Relaxed crystal structures

Nb5Si2As (I4/mcm), relaxed in r2SCAN:
{"group": "I4/mcm", "cell": {"a": 6.603, "c": 11.906}, "sites": [["Nb", "4c", 0, 0, 0], ["Nb", "16l", 0.1647, 0.6647, 0.1476], ["Si", "8h", 0.3704, 0.8704, 0], ["As", "4a", 0, 0, 0.25]]}

HeNb4Co6Si2 (Amm2), no spin, relaxed in r2SCAN:
{"group": "Amm2", "cell": {"a": 7.583, "b": 4.88, "c": 8.499}, "sites": [["He", "2a", 0, 0, 0], ["Nb", "4c", 0.213, 0, 0.1052], ["Nb", "4c", 0.3106, 0, 0.4284], ["Co", "2a", 0, 0, 0.5693], ["Co", "2b", 0.5, 0, 0.9274], ["Co", "4d", 0, 0.2367, 0.3135], ["Co", "4e", 0.5, 0.249, 0.175], ["Si", "4c", 0.2488, 0, 0.7574]]}

Nb4CrSi3 (I4/mcm), relaxed in r2SCAN:
{"group": "I4/mcm", "cell": {"a": 9.96, "c": 4.938}, "sites": [["Nb", "16k", 0.0808, 0.2186, 0], ["Cr", "4b", 0, 0.5, 0.25], ["Si", "4a", 0, 0, 0.25], ["Si", "8h", 0.1566, 0.6566, 0]]}
